Relaxed structures: Fm-3m KCl(100) on Pna21 ZnCl2(010)

2 cells of KCl(100) on 1 of ZnCl2(010), with [010] along [001]; the film is strained by +2.0% and −3.0% in the plane and +0.4% along its normal. The learned potential PET-MAD placed the film on the substrate, for up to three pairs of terminations. DFT then relaxed up to 6 Å on each side of the interface, with the rest of the substrate held and the rest of the film rigid, and the same atoms of each slab alone.

The interface (32 Cl, 12 K and 10 Zn atoms), relaxed in r2SCAN+rVV10:
54
Lattice="6.0558 0 0 0 6.3673 0 0 0 50.4" pbc="T T F"
Cl 0.786 3.21 7.169
Cl 3.706 5.823 7.692
Zn 2.578 3.917 8.009
Zn 3.042 0.617 9.546
Cl 3.825 2.721 9.477
Cl 0.764 0.401 9.552
Cl 3.786 5.943 11.438
Cl 0.75 3.685 11.495
Zn 0.004 5.832 11.473
Cl 0.754 0.51 13.348
Zn 6.044 2.644 13.369
Cl 3.771 2.719 13.355
Zn 3.016 3.723 15.248
Cl 0.743 3.648 15.261
Cl 3.781 5.857 15.268
Cl 0.743 0.464 17.121
Zn 3.016 0.539 17.134
Cl 3.781 2.673 17.114
Cl 0.754 3.694 19.034
Zn 6.044 5.828 19.013
Cl 3.771 5.903 19.026
Cl 0.749 0.508 20.883
Zn 0.01 2.644 20.915
Cl 3.786 2.748 20.915
Cl 0.753 3.689 22.785
Zn 3.006 3.807 22.758
Cl 3.858 5.867 23.049
Cl 3.796 2.686 24.615
Cl 0.671 0.439 24.655
Zn 2.837 0.598 24.764
Cl 3.384 0.132 27.06
K 3.382 3.372 27.537
K 0.334 0.177 27.571
Cl 0.359 3.372 27.786
Cl 0.331 0.2 30.723
K 3.359 0.194 30.69
Cl 3.366 3.383 30.71
K 0.339 3.38 30.762
K 0.33 0.213 33.845
Cl 3.358 0.213 33.845
Cl 0.33 3.397 33.845
K 3.358 3.397 33.845
Cl 0.33 0.213 36.978
K 3.358 0.213 36.978
K 0.33 3.397 36.978
Cl 3.358 3.397 36.978
K 0.338 0.22 40.106
Cl 3.365 0.216 40.107
Cl 0.337 3.4 40.107
K 3.366 3.404 40.106
Cl 0.332 0.217 43.231
K 3.36 0.218 43.204
K 0.332 3.401 43.204
Cl 3.36 3.401 43.231

The strained slab of Fm-3m KCl(100) alone (12 Cl and 12 K atoms), relaxed in r2SCAN+rVV10:
24
Lattice="6.0558 0 0 0 6.3673 0 0 0 28.8" pbc="T T F"
K 0.333 0.219 6.61
Cl 3.361 0.219 6.582
Cl 0.333 3.403 6.582
K 3.361 3.403 6.61
Cl 0.331 0.215 9.705
K 3.36 0.215 9.706
K 0.332 3.398 9.706
Cl 3.358 3.398 9.705
K 0.33 0.213 12.832
Cl 3.358 0.213 12.832
Cl 0.33 3.397 12.832
K 3.358 3.397 12.832
Cl 0.33 0.213 15.965
K 3.358 0.213 15.965
K 0.33 3.397 15.965
Cl 3.358 3.397 15.965
K 0.338 0.22 19.093
Cl 3.365 0.216 19.094
Cl 0.337 3.4 19.094
K 3.366 3.404 19.093
Cl 0.332 0.217 22.218
K 3.36 0.218 22.191
K 0.332 3.401 22.191
Cl 3.36 3.401 22.218

The interface (32 Cl, 12 K and 10 Zn atoms), relaxed in r2SCAN+rVV10:
54
Lattice="6.0558 0 0 0 6.3673 0 0 0 50.4" pbc="T T F"
Cl 3.925 2.832 7.288
Cl 0.866 0.463 7.528
Zn 2.947 1.141 8.056
Zn 0.008 5.844 9.39
Cl 3.795 5.902 9.395
Cl 0.779 3.71 9.486
Cl 0.765 0.525 11.278
Zn 0.001 2.659 11.341
Cl 3.779 2.723 11.337
Cl 0.743 3.648 13.245
Zn 3.016 3.723 13.232
Cl 3.781 5.857 13.253
Cl 0.743 0.464 15.105
Zn 3.016 0.539 15.119
Cl 3.781 2.673 15.098
Cl 0.754 3.694 17.018
Zn 6.044 5.828 16.997
Cl 3.771 5.903 17.011
Cl 0.754 0.51 18.863
Zn 6.044 2.644 18.884
Cl 3.771 2.719 18.871
Cl 0.748 3.638 20.778
Zn 3.022 3.701 20.78
Cl 3.771 5.846 20.793
Zn 3.035 0.549 22.646
Cl 3.845 2.654 22.613
Cl 0.78 0.519 22.869
Cl 0.822 3.559 24.525
Cl 3.844 5.839 24.507
Zn 0.104 5.607 24.614
Cl 0.425 6.333 26.882
K 0.483 3.098 27.412
K 3.444 6.345 27.455
Cl 3.515 3.144 27.676
Cl 0.467 3.134 30.601
K 3.495 3.139 30.647
K 0.451 6.317 30.576
Cl 3.479 6.327 30.594
K 0.473 3.149 33.726
Cl 3.501 3.149 33.726
Cl 0.473 6.333 33.726
K 3.501 6.333 33.726
Cl 0.473 3.149 36.859
K 3.501 3.149 36.859
K 0.473 6.333 36.859
Cl 3.501 6.333 36.859
K 0.481 3.156 39.988
Cl 3.508 3.152 39.989
Cl 0.48 6.336 39.989
K 3.509 6.34 39.988
Cl 0.476 3.153 43.112
K 3.504 3.154 43.085
K 0.476 6.337 43.085
Cl 3.504 6.337 43.112
